Relaxed structures from a DFT study of HNMe2 adsorbed on β-Si3N4(0001) with 6.0 F and 6.0 NH per nm²

They can include metastable forms and reference structures, such as a clean host or a free molecule. Learned potentials proposed many of the starting structures, and made any amorphous part.

A slab (C2F9H34N61Si45), relaxed in r2SCAN+rVV10 with the first 60 atoms held:
151
Lattice="13.1581 0 0 -6.5791 11.3953 0 0 0 29" pbc="T T F"
H 10.907 0.976 5
H 6.859 1.361 5
H 1.971 1.461 5
H 4.328 4.775 5
H 0.28 5.159 5
H 8.55 5.26 5
H -2.251 8.573 5
H 6.859 8.957 5
H 1.971 9.058 5
H 4.546 1.866 5.36
H -0.657 2.727 5.36
H 9.268 3.005 5.359
H -2.033 5.664 5.36
H 5.922 6.525 5.36
H 2.689 6.803 5.359
H 4.546 9.463 5.36
H -0.657 10.323 5.36
H -3.89 10.602 5.359
N 8.772 0 6.197
Si 10.487 0.212 6.197
Si 7.731 1.379 6.197
Si 1.52 2.207 6.197
N -0.203 2.392 6.197
N 4.609 2.426 6.197
N 8.752 2.779 6.197
N 2.193 3.798 6.197
Si 3.908 4.011 6.197
Si 1.152 5.177 6.197
Si 8.099 6.006 6.197
N -1.97 6.225 6.197
N 6.376 6.191 6.197
N 2.173 6.577 6.197
N -4.386 7.597 6.197
Si -2.672 7.809 6.197
Si 7.731 8.975 6.197
Si 1.52 9.804 6.197
N -0.203 9.989 6.197
N 4.609 10.023 6.197
N -4.406 10.375 6.197
N 4.386 0 7.649
N 10.985 1.02 7.649
N 1.97 1.372 7.649
N 6.782 1.406 7.649
Si 5.059 1.591 7.649
Si -1.152 2.42 7.649
Si 9.251 3.586 7.649
N -2.193 3.799 7.649
N 4.406 4.818 7.649
N 0.203 5.205 7.649
N 8.549 5.171 7.649
Si -1.52 5.389 7.649
Si 5.427 6.218 7.649
Si 2.672 7.384 7.649
N 4.386 7.597 7.649
N -2.173 8.617 7.649
N 1.97 8.969 7.649
N 6.782 9.003 7.649
Si 5.059 9.188 7.649
Si -1.152 10.017 7.649
Si -3.908 11.183 7.649
N 8.771 0 9.105
Si 10.488 0.201 9.092
Si 7.738 1.386 9.092
Si 1.511 2.208 9.094
N -0.218 2.385 9.104
N 4.621 2.417 9.103
N 8.754 2.794 9.104
N 2.193 3.797 9.104
Si 3.909 4.001 9.092
Si 1.16 5.183 9.092
Si 8.089 6.011 9.092
N -1.96 6.214 9.102
N 6.361 6.185 9.104
N 2.176 6.593 9.105
N -4.386 7.599 9.105
Si -2.67 7.8 9.092
Si 7.74 8.986 9.094
Si 1.508 9.808 9.092
N -0.219 9.984 9.104
N 4.62 10.012 9.104
N -4.402 10.395 9.108
N 10.949 1.027 10.536
N 1.993 1.398 10.542
N 6.792 1.374 10.537
N 4.37 4.829 10.535
N 0.211 5.171 10.534
N 8.572 5.198 10.537
N -2.204 8.622 10.537
N 1.993 8.997 10.537
N 6.792 8.966 10.535
Si 5.074 1.588 10.569
Si -1.165 2.405 10.566
Si 9.241 3.603 10.569
Si -1.506 5.383 10.565
Si 5.418 6.206 10.57
Si 2.664 7.402 10.57
Si 5.078 9.185 10.57
Si -1.164 10.005 10.57
Si -3.917 11.193 10.59
N 4.386 0.001 10.673
N 10.962 3.795 10.667
N 4.385 7.598 10.675
N -0.146 2.361 11.942
N 4.609 2.503 11.942
N 8.686 2.745 11.945
N 6.439 6.151 11.945
N -1.976 6.286 11.938
N 2.103 6.548 11.945
N -0.142 9.959 11.945
N 4.61 10.097 11.945
Si 10.464 0.23 11.981
Si 7.725 1.352 11.98
Si 1.54 2.228 11.976
Si 3.883 4.032 11.978
Si 1.144 5.155 11.978
Si 8.127 6.019 11.982
Si -2.69 7.82 11.979
Si 7.734 8.956 11.978
Si 1.544 9.817 11.981
N -4.462 10.338 11.96
N 8.772 0.002 12.137
N 2.191 3.807 12.128
N -4.383 7.598 12.141
H 4.629 1.975 12.805
H -0.612 2.612 12.805
H 9.127 3.03 12.811
H -1.945 5.765 12.805
H 5.975 6.408 12.807
H 2.545 6.831 12.812
H 4.633 9.57 12.809
H -0.609 10.226 12.803
H -4.035 10.54 12.884
F 6.759 8.916 13.246
F 10.926 1.069 13.257
F 6.767 1.329 13.257
F 2.024 1.436 13.272
F 4.342 4.87 13.256
F 0.188 5.13 13.255
F 8.622 5.197 13.257
F -2.186 8.623 13.258
F 2.042 9 13.258
H 4.289 0.649 14.579
N -3.775 10.594 14.854
H -1.7 10.421 14.973
H -4.485 11.305 14.981
C -2.476 11.159 15.187
H -5.096 9.079 15.441
H -3.387 8.634 15.46
C -4.095 9.435 15.68
H 4.199 0.048 16.245
H -4.042 9.649 16.758

A slab (C2F9H34N61Si45), relaxed in r2SCAN+rVV10 with the first 60 atoms held:
151
Lattice="13.1581 0 0 -6.5791 11.3953 0 0 0 29" pbc="T T F"
H 10.907 0.976 5
H 6.859 1.361 5
H 1.971 1.461 5
H 4.328 4.775 5
H 0.28 5.159 5
H 8.55 5.26 5
H -2.251 8.573 5
H 6.859 8.957 5
H 1.971 9.058 5
H 4.546 1.866 5.36
H -0.657 2.727 5.36
H 9.268 3.005 5.359
H -2.033 5.664 5.36
H 5.922 6.525 5.36
H 2.689 6.803 5.359
H 4.546 9.463 5.36
H -0.657 10.323 5.36
H -3.89 10.602 5.359
N 8.772 0 6.197
Si 10.487 0.212 6.197
Si 7.731 1.379 6.197
Si 1.52 2.207 6.197
N -0.203 2.392 6.197
N 4.609 2.426 6.197
N 8.752 2.779 6.197
N 2.193 3.798 6.197
Si 3.908 4.011 6.197
Si 1.152 5.177 6.197
Si 8.099 6.006 6.197
N -1.97 6.225 6.197
N 6.376 6.191 6.197
N 2.173 6.577 6.197
N -4.386 7.597 6.197
Si -2.672 7.809 6.197
Si 7.731 8.975 6.197
Si 1.52 9.804 6.197
N -0.203 9.989 6.197
N 4.609 10.023 6.197
N -4.406 10.375 6.197
N 4.386 0 7.649
N 10.985 1.02 7.649
N 1.97 1.372 7.649
N 6.782 1.406 7.649
Si 5.059 1.591 7.649
Si -1.152 2.42 7.649
Si 9.251 3.586 7.649
N -2.193 3.799 7.649
N 4.406 4.818 7.649
N 0.203 5.205 7.649
N 8.549 5.171 7.649
Si -1.52 5.389 7.649
Si 5.427 6.218 7.649
Si 2.672 7.384 7.649
N 4.386 7.597 7.649
N -2.173 8.617 7.649
N 1.97 8.969 7.649
N 6.782 9.003 7.649
Si 5.059 9.188 7.649
Si -1.152 10.017 7.649
Si -3.908 11.183 7.649
N 8.771 -0.001 9.104
Si 10.487 0.199 9.092
Si 7.738 1.385 9.092
Si 1.509 2.208 9.094
N -0.219 2.385 9.103
N 4.621 2.416 9.103
N 8.752 2.794 9.102
N 2.193 3.796 9.105
Si 3.91 4 9.092
Si 1.161 5.184 9.091
Si 8.088 6.012 9.092
N -1.961 6.213 9.101
N 6.36 6.187 9.105
N 2.178 6.593 9.105
N -4.387 7.599 9.106
Si -2.67 7.799 9.092
Si 7.74 8.988 9.096
Si 1.508 9.807 9.093
N -0.219 9.982 9.104
N 4.623 10.012 9.106
N -4.402 10.394 9.105
N 10.946 1.024 10.536
N 1.985 1.394 10.543
N 6.792 1.376 10.536
N 4.374 4.823 10.539
N 0.213 5.17 10.533
N 8.569 5.198 10.537
N -2.201 8.617 10.539
N 1.989 8.996 10.541
N 6.803 8.988 10.548
Si 5.074 1.586 10.567
Si -1.17 2.404 10.563
Si 9.239 3.604 10.566
Si -1.504 5.378 10.56
Si 5.417 6.204 10.572
Si 2.666 7.404 10.571
Si 5.084 9.189 10.576
Si -1.164 10.002 10.571
Si -3.912 11.196 10.579
N 4.388 0 10.66
N 10.96 3.794 10.658
N 4.389 7.6 10.675
N -0.156 2.365 11.939
N 4.598 2.489 11.944
N 8.69 2.745 11.943
N 6.437 6.153 11.947
N -1.978 6.273 11.935
N 2.109 6.544 11.945
N 4.608 10.097 11.949
Si 10.46 0.229 11.982
Si 7.726 1.355 11.98
Si 1.528 2.224 11.979
Si 3.881 4.023 11.98
Si 1.146 5.153 11.978
Si 8.124 6.019 11.983
Si -2.687 7.807 11.977
Si 7.75 8.965 11.991
Si 1.536 9.817 11.985
N -0.15 9.959 11.95
N -4.423 10.338 11.968
N 8.767 0.002 12.138
N 2.188 3.8 12.13
N -4.381 7.597 12.141
H 4.579 1.935 12.792
H -0.624 2.598 12.806
H 9.128 3.033 12.809
H -1.942 5.754 12.803
H 5.974 6.415 12.809
H 2.546 6.828 12.812
H 4.632 9.572 12.814
H -0.629 10.212 12.808
H -3.846 10.545 12.794
F 10.921 1.071 13.256
F 6.772 1.349 13.258
F 1.981 1.43 13.282
F 4.342 4.86 13.258
F 0.19 5.134 13.255
F 8.62 5.196 13.257
F -2.19 8.592 13.266
F 6.772 8.928 13.255
F 2.034 8.998 13.261
N -2.922 11.032 14.708
H 3.46 0.627 14.776
H -4.973 10.63 14.881
H -0.864 11.365 14.962
H -3.909 9.238 15.134
H -1.4 9.698 15.236
C -4.03 10.307 15.323
C -1.659 10.748 15.382
H -4.087 10.453 16.412
H -1.702 10.933 16.466

A slab (C2F9H34N61Si45), relaxed in r2SCAN+rVV10 with the first 60 atoms held:
151
Lattice="13.1581 0 0 -6.5791 11.3953 0 0 0 29" pbc="T T F"
H 10.907 0.976 5
H 6.859 1.361 5
H 1.971 1.461 5
H 4.328 4.775 5
H 0.28 5.159 5
H 8.55 5.26 5
H -2.251 8.573 5
H 6.859 8.957 5
H 1.971 9.058 5
H 4.546 1.866 5.36
H -0.657 2.727 5.36
H 9.268 3.005 5.359
H -2.033 5.664 5.36
H 5.922 6.525 5.36
H 2.689 6.803 5.359
H 4.546 9.463 5.36
H -0.657 10.323 5.36
H -3.89 10.602 5.359
N 8.772 0 6.197
Si 10.487 0.212 6.197
Si 7.731 1.379 6.197
Si 1.52 2.207 6.197
N -0.203 2.392 6.197
N 4.609 2.426 6.197
N 8.752 2.779 6.197
N 2.193 3.798 6.197
Si 3.908 4.011 6.197
Si 1.152 5.177 6.197
Si 8.099 6.006 6.197
N -1.97 6.225 6.197
N 6.376 6.191 6.197
N 2.173 6.577 6.197
N -4.386 7.597 6.197
Si -2.672 7.809 6.197
Si 7.731 8.975 6.197
Si 1.52 9.804 6.197
N -0.203 9.989 6.197
N 4.609 10.023 6.197
N -4.406 10.375 6.197
N 4.386 0 7.649
N 10.985 1.02 7.649
N 1.97 1.372 7.649
N 6.782 1.406 7.649
Si 5.059 1.591 7.649
Si -1.152 2.42 7.649
Si 9.251 3.586 7.649
N -2.193 3.799 7.649
N 4.406 4.818 7.649
N 0.203 5.205 7.649
N 8.549 5.171 7.649
Si -1.52 5.389 7.649
Si 5.427 6.218 7.649
Si 2.672 7.384 7.649
N 4.386 7.597 7.649
N -2.173 8.617 7.649
N 1.97 8.969 7.649
N 6.782 9.003 7.649
Si 5.059 9.188 7.649
Si -1.152 10.017 7.649
Si -3.908 11.183 7.649
N 8.772 0 9.104
Si 10.488 0.202 9.092
Si 7.739 1.385 9.092
Si 1.51 2.21 9.093
N -0.219 2.386 9.104
N 4.622 2.416 9.103
N 8.755 2.794 9.103
N 2.193 3.798 9.104
Si 3.909 4 9.093
Si 1.16 5.184 9.092
Si 8.089 6.01 9.092
N -1.958 6.215 9.104
N 6.36 6.185 9.104
N 2.176 6.593 9.104
N -4.386 7.597 9.104
Si -2.669 7.799 9.092
Si 7.739 8.983 9.093
Si 1.509 9.807 9.093
N -0.219 9.984 9.104
N 4.621 10.013 9.105
N -4.403 10.391 9.104
N 10.949 1.028 10.536
N 1.993 1.398 10.537
N 6.793 1.374 10.537
N 4.371 4.826 10.537
N 0.214 5.169 10.536
N 8.573 5.197 10.536
N -2.208 8.625 10.537
N 1.992 8.995 10.538
N 6.793 8.97 10.537
Si 5.076 1.589 10.569
Si -1.164 2.406 10.569
Si 9.245 3.603 10.568
Si -1.502 5.387 10.569
Si 5.416 6.204 10.571
Si 2.664 7.4 10.572
Si 5.077 9.186 10.571
Si -1.163 10.004 10.571
Si -3.914 11.198 10.572
N 4.386 0.001 10.671
N -2.193 3.799 10.669
N 4.386 7.597 10.674
N -0.144 2.356 11.944
N 4.612 2.499 11.944
N 8.691 2.745 11.943
N 6.438 6.151 11.945
N -1.968 6.296 11.944
N 2.108 6.541 11.946
N -0.143 9.956 11.946
N 4.612 10.097 11.946
N -4.466 10.339 11.947
Si 10.464 0.23 11.981
Si 7.73 1.354 11.979
Si 1.542 2.216 11.982
Si 3.885 4.027 11.982
Si 1.147 5.147 11.982
Si 8.125 6.016 11.981
Si -2.693 7.824 11.98
Si 7.728 8.948 11.982
Si 1.543 9.816 11.982
N 8.772 0.001 12.135
N 2.192 3.796 12.136
N -4.386 7.596 12.132
H 4.604 1.962 12.804
H -0.611 2.591 12.811
H 9.133 3.029 12.809
H -1.936 5.775 12.812
H 5.972 6.39 12.812
H 2.548 6.825 12.812
H 4.639 9.575 12.813
H -0.611 10.222 12.806
H -4.011 10.615 12.809
F 10.923 1.073 13.255
F 6.78 1.342 13.262
F 2.028 1.393 13.257
F 4.344 4.873 13.254
F 0.188 5.125 13.255
F 8.623 5.196 13.254
F -2.233 8.658 13.257
F 6.769 8.924 13.255
F 2.042 8.997 13.256
H 4.474 0.084 13.963
H 4.005 2.44 14.842
C -1.957 11.189 15.024
H -1.239 10.368 15.058
H -2.915 10.803 15.385
H 5.993 1.163 15.597
C 4.17 2.018 15.848
N 5.063 0.875 15.875
H 3.192 1.722 16.233
H 4.562 2.809 16.486
